Relaxed structures: amorphous Y66Zr34 oxide

A learned potential made each cell by melting and quenching, and DFT then relaxed it at 0 K.

A cell of the glass, with its volume free (65 O, 26 Y and 13 Zr atoms), relaxed in r2SCAN+rVV10:
104
Lattice="11.2973 0 0 0 11.2973 0 0 0 11.2973" pbc="T T T"
Y 9.722 6.629 0.163
O 10.213 10.925 0.165
O 2.228 7.889 0.258
O 4.224 2.229 0.41
O 1.407 2.455 0.386
O 6.628 4.528 0.382
O 4.794 7.968 0.718
O 7.172 1.855 0.942
O 9.885 2.327 0.867
O 4.486 10.853 0.913
Y 2.6 0.876 1.319
O 9.106 4.85 1.347
O 11.046 7.993 1.307
Y 0.182 3.98 1.379
O 7.947 7.436 1.419
Zr 3.345 6.521 1.674
O 7.243 10.103 1.722
Y 8.919 0.468 1.835
Y 5.517 3.165 1.818
Zr 7.33 5.56 2.197
O 1.813 5.276 2.299
O 5.006 5.501 2.322
O 1.316 10.579 2.486
Zr 0.425 8.787 3.032
O 9.768 9.83 3.027
Y 5.424 10.81 2.952
Zr 7.84 8.674 3.23
O 2.225 1.757 3.289
O 2.395 7.639 3.252
O 5.146 1.755 3.457
O 7.03 3.978 3.508
O 11.168 4.099 3.504
O 7.568 6.653 3.842
O 9.136 1.521 3.908
O 5.879 8.856 3.955
Zr 0.969 5.616 4.23
O 10.948 7.255 4.176
O 3.597 10.497 4.222
O 7.298 11.058 4.158
Zr 1.804 0.092 4.384
Y 7.028 1.911 4.745
Y 3.508 2.804 4.755
Y 3.859 8.348 4.891
O 0.738 9.692 4.946
Y 10.132 3.096 5.085
O 8.556 8.767 5.132
Y 9.79 10.731 5.066
O 2.385 4.627 5.241
O 0.095 0.999 5.352
Y 6.509 5.408 5.425
O 10.846 5.274 5.849
O 4.997 3.87 5.939
Zr 9.792 7.124 5.973
Y 6.79 10.044 6.03
O 2.638 1.378 6.127
O 4.931 6.811 6.144
O 2.18 7.453 6.283
O 7.991 3.081 6.363
O 5.81 0.987 6.507
O 8.136 6.214 6.476
O 4.702 9.563 6.608
O 8.496 11.241 6.832
O 10.424 8.997 6.897
Y 3.341 5.481 7.06
O 10.711 2.753 7.173
Zr 1.079 8.82 7.215
Zr 0.777 1.174 7.343
Y 3.999 0.119 7.517
O 1.857 10.606 7.486
O 7.412 8.581 7.712
Y 5.812 3.038 7.819
Y 8.812 1.807 8.004
O 10.064 6.663 7.996
Y 5.236 8.115 8.106
O 6.487 5.255 8.2
Y 10.804 4.642 8.446
O 10.605 0.281 8.545
O 1.613 5.119 8.484
Zr 8.019 6.567 8.539
Y 9.029 9.862 8.609
O 4.209 4.216 8.734
O 1.466 2.045 8.949
O 4.514 1.577 9.038
O 3.681 6.913 9.003
O 0.989 8.217 9.173
O 4.643 9.877 9.442
O 7.228 2.44 9.502
O 9.864 2.898 9.658
O 6.483 7.296 9.831
O 8.784 5.227 9.91
O 7.459 10.718 9.943
Zr 1.889 6.458 9.991
Y 2.991 3.052 10.057
Y 5.272 5.562 10.163
O 9.088 8.264 10.151
Y 11.165 1.344 10.53
Y 5.91 0.85 10.58
O 0.24 5.454 10.825
Y 0.303 9.347 11.027
O 1.986 10.731 10.984
Zr 8.398 3.372 11.089
Zr 3.642 9.385 11.083
O 3.232 5.318 11.197
Y 7.104 8.889 11.184

A cell of the glass, with its volume free (60 O, 24 Y and 12 Zr atoms), relaxed in r2SCAN+rVV10:
96
Lattice="10.9783 0 0 0 10.9783 0 0 0 10.9783" pbc="T T T"
Zr 10.751 9.714 0.091
O 1.818 2.126 0.21
O 6.455 7.68 0.433
O 0.829 7.627 0.897
O 6.876 1.805 1.091
O 8.472 6.04 1.068
O 9.463 8.375 1.093
Y 8.094 3.876 1.193
O 2.845 5.199 1.331
O 9.482 0.197 1.357
O 5.992 4.86 1.546
O 3.466 8.056 1.512
Y 2.866 0.678 1.595
O 1.044 10.288 1.576
O 10.486 4.499 1.777
Y 1.446 3.621 1.877
O 4.177 2.534 2.043
Zr 10.318 6.498 1.975
Y 7.9 9.621 2.088
Zr 4.317 4.693 2.643
Zr 1.817 8.593 2.617
O 6.178 10.603 3.032
O 1.548 1.802 3.075
O 3.308 10.215 3.171
Y 10.748 0.432 3.296
Y 6.095 1.811 3.332
Y 7.232 6.063 3.321
Y 4.815 8.425 3.258
O 7.841 3.441 3.386
O 0.71 7.067 3.471
O 6.96 8.179 3.486
O 9.259 6.75 3.657
O 2.467 4.423 3.808
O 4.981 6.169 3.868
O 9.026 10.023 3.937
O 0.832 9.722 4.25
O 5.088 3.582 4.305
O 2.89 8.088 4.391
Y 2.936 2.539 4.875
Y 10.141 8.362 4.92
O 10.206 1.74 5.025
Y 7.01 9.959 5.036
Y 2.014 6.17 5.078
O 4.38 0.858 5.232
Zr 3.016 10.183 5.193
O 7.185 1.188 5.399
Y 8.488 3.058 5.441
O 7.193 5.724 5.505
O 4.979 9.159 5.498
O 1.821 0.822 5.719
Zr 5.29 4.93 5.957
O 3.743 6.168 6.403
O 8.276 8.512 6.395
O 0.318 7.218 6.506
O 4.089 3.356 6.643
O 1.398 4.471 6.582
Zr 0.083 1.076 6.729
O 6.793 3.452 6.939
Y 5.592 1.582 7.114
O 9.25 5.12 7.146
O 10.494 10.113 7.074
O 2.507 9.317 7.177
Zr 7.787 6.671 7.278
Y 4.479 8.045 7.393
O 9.819 2.378 7.675
O 5.902 6.122 7.726
Zr 0.194 5.429 7.771
Zr 0.786 8.638 8.082
O 1.504 1.6 8.218
O 4.96 10.209 8.232
Y 8.54 9.978 8.312
Y 2.805 3.627 8.373
Y 8.173 3.603 8.654
O 7.399 1.05 8.842
O 7.155 8.251 8.757
O 4.221 1.985 8.88
O 1.315 6.863 8.878
Y 3.063 0.106 8.961
O 0.724 4.261 9.298
O 8.127 5.909 9.303
O 9.909 8.492 9.356
O 4.264 7.639 9.595
O 1.409 9.702 9.744
O 9.991 0.199 9.773
Y 0.149 2.22 9.819
O 3.922 4.665 9.924
Y 5.734 5.824 10.036
O 6.634 3.791 10.156
Y 5.486 9.374 10.27
Zr 8.257 7.557 10.533
O 9.147 2.777 10.576
O 7.661 9.919 10.712
Zr 8.179 0.955 10.75
Y 4.961 2.612 10.839
Y 2.59 6.752 10.783
O 4.213 0.125 10.913

A cell of the glass, with its volume free (60 O, 24 Y and 12 Zr atoms), relaxed in r2SCAN+rVV10:
96
Lattice="10.8181 0 0 0 10.8181 0 0 0 10.8181" pbc="T T T"
O 9.501 10.465 0.025
O 2.808 0.587 0.089
O 3.63 3.577 0.071
O 9.409 4.473 0.126
O 2.095 6.562 0.446
Y 7.961 1.066 0.818
Y 7.602 5.923 0.781
Y 1.681 2.803 0.852
O 5.668 1.434 0.989
O 9.633 7.626 0.957
O 6.44 4.104 1.378
O 4.749 9.431 1.358
O 9.998 1.768 1.649
Y 3.919 6.985 1.792
O 0.868 10.399 1.838
Zr 0.616 8.303 1.884
O 0.934 4.382 1.983
Y 4.673 3.037 2.242
Y 3.134 10.617 2.43
O 6.02 6.82 2.457
Y 9.766 3.699 2.58
O 3.667 4.983 2.731
O 8.546 5.502 2.731
O 2.527 8.482 2.682
O 7.769 10.738 2.733
O 2.697 2.052 2.769
Y 6.349 8.969 2.948
O 0.738 6.666 3.237
Y 9.907 0.199 3.438
Zr 1.92 5.074 3.744
O 10.582 8.899 3.68
O 5.064 0.065 3.799
Y 6.639 5.096 3.817
O 8.733 2.27 4.031
O 5.706 3.027 4.242
O 7.884 8.131 4.19
Y 9.498 6.729 4.324
Y 6.951 1.149 4.451
O 0.361 3.778 4.482
O 2.506 10.528 4.583
O 3.074 6.663 4.888
Y 1.644 8.357 4.882
Y 1.965 1.966 5.003
O 5.398 8.6 5.108
O 0.097 0.956 5.291
O 8.342 4.775 5.275
O 2.8 4.043 5.385
O 8.726 10.667 5.622
Zr 4.277 10.421 5.654
Y 9.65 3.065 5.893
O 5.643 5.462 5.855
O 0.445 6.405 5.91
Zr 4.499 7.126 6.218
Y 7.481 8.914 6.163
Y 4.762 3.436 6.33
O 6.17 0.165 6.393
O 8.726 7.117 6.441
O 3.605 1.427 6.47
O 3.286 8.867 6.607
O 0.527 8.998 6.76
Zr 10.335 0.017 6.991
O 1.047 2.615 7.128
Y 1.443 4.729 7.097
Y 7.533 5.391 7.306
O 6.635 3.21 7.498
Zr 10.345 7.407 7.493
O 6.287 7.528 7.519
O 9.315 1.646 7.783
O 9.748 4.48 7.81
O 9.036 9.437 8.075
Y 7.117 1.12 8.178
O 3.449 3.996 8.152
O 3.807 6.682 8.23
O 1.196 6.604 8.538
O 1.333 10.724 8.519
Y 2.616 1.829 8.558
Y 2.338 8.636 8.616
O 4.949 1.452 9.079
O 9.298 7.035 9.226
Zr 9.816 3.171 9.369
O 6.713 5.441 9.401
Zr 5.543 7.351 9.372
O 4.36 9.088 9.414
O 1.163 4.278 9.753
Zr 2.994 5.32 9.798
O 7.901 2.459 9.911
O 0.483 1.897 9.975
Y 5.83 3.473 10.022
O 6.98 10.506 9.986
Zr 8.669 8.82 10.077
O 0.868 8.765 10.421
Y 0.049 6.098 10.524
Zr 4.949 10.758 10.54
Zr 0.697 10.761 10.612
O 4.64 6.13 10.723
O 6.982 7.937 10.723

A cell of the glass, with its volume free (60 O, 24 Y and 12 Zr atoms), relaxed in r2SCAN+rVV10:
96
Lattice="10.9399 0 0 0 10.9399 0 0 0 10.9399" pbc="T T T"
O 4.529 5.615 0.027
O 7.032 7.879 0.031
O 4.71 2.189 0.074
Y 0.1 8.133 0.262
O 9.169 2.837 0.394
O 1.616 9.838 0.434
O 6.571 10.804 0.502
O 9.657 9.893 0.615
O 1.969 6.944 0.688
O 1.051 1.763 0.779
Y 6.946 2.661 0.783
O 0.407 4.389 0.765
O 7.641 4.986 0.813
O 4.241 8.701 1.069
O 9.753 6.484 1.151
Zr 3.856 6.59 1.611
Y 3.052 2.439 1.709
O 3.647 0.314 1.906
Zr 10.63 2.687 1.921
Y 6.359 9.077 2.063
Zr 2.583 9.444 2.146
O 2.777 4.883 2.25
Y 0.671 6.012 2.381
O 5.665 6.766 2.622
O 0.484 8.407 2.598
Y 7.884 5.969 2.726
Y 9.666 9.806 2.794
O 6.929 2.793 2.933
O 9.757 4.384 3.074
O 9.957 1.147 3.212
O 1.308 2.623 3.214
O 2.851 7.586 3.309
O 8.25 8.027 3.27
O 7.63 10.44 3.528
O 3.963 2.659 3.694
O 4.998 9.436 3.722
O 2.076 10.36 3.977
Y 4.196 0.441 4.324
Y 7.982 1.443 4.372
Y 2.314 4.155 4.507
O 0.628 5.885 4.517
Y 4.687 7.449 4.616
Y 5.682 3.638 4.662
O 7.315 5.23 4.712
Y 0.716 1.042 4.802
Y 1.164 8.253 4.931
O 10.203 9.608 5.028
Zr 9.862 4.533 5.112
O 4.191 5.293 5.103
Y 7.948 8.961 5.296
O 5.923 1.533 5.364
O 0.388 3.279 5.537
O 8.57 3.094 5.881
O 2.562 1.618 6.073
O 6.36 7.657 6.081
O 8.044 0.063 6.36
O 4.598 10.331 6.41
O 9.253 5.835 6.539
O 3.423 7.512 6.511
O 2.088 4.564 6.693
O 1.529 9.845 6.737
O 10.74 1.287 6.835
Y 7.102 5.631 6.902
O 0.363 7.513 6.86
O 5.356 4.092 7.125
Zr 6.225 0.545 7.195
Zr 3.727 5.447 7.239
Y 10.222 10.122 7.285
Zr 2.932 0.146 7.503
Zr 1.254 2.849 7.536
O 8.632 8.506 7.675
Y 5.106 8.447 7.818
Y 9.035 2.249 7.92
Zr 9.854 6.975 8.088
O 6.885 2.047 8.298
Y 1.881 8.159 8.297
O 5.662 6.422 8.437
O 4.518 1.089 8.51
O 10.711 3.542 8.688
O 6.3 10.013 8.659
O 1.672 1.142 8.768
O 3.077 3.711 8.845
O 2.926 6.426 8.833
O 3.458 9.571 8.908
Zr 5.015 2.99 9.003
O 9.35 0.369 9.06
O 8.363 5.763 9.15
O 10.913 8.977 9.158
O 0.073 6.272 9.68
O 6.455 3.949 9.924
Y 7.979 9.777 10.026
Y 0.286 0.323 10.331
Y 2.034 5.142 10.255
Zr 6.449 6.027 10.311
Y 4.525 10.815 10.65
Zr 9.544 4.928 10.759
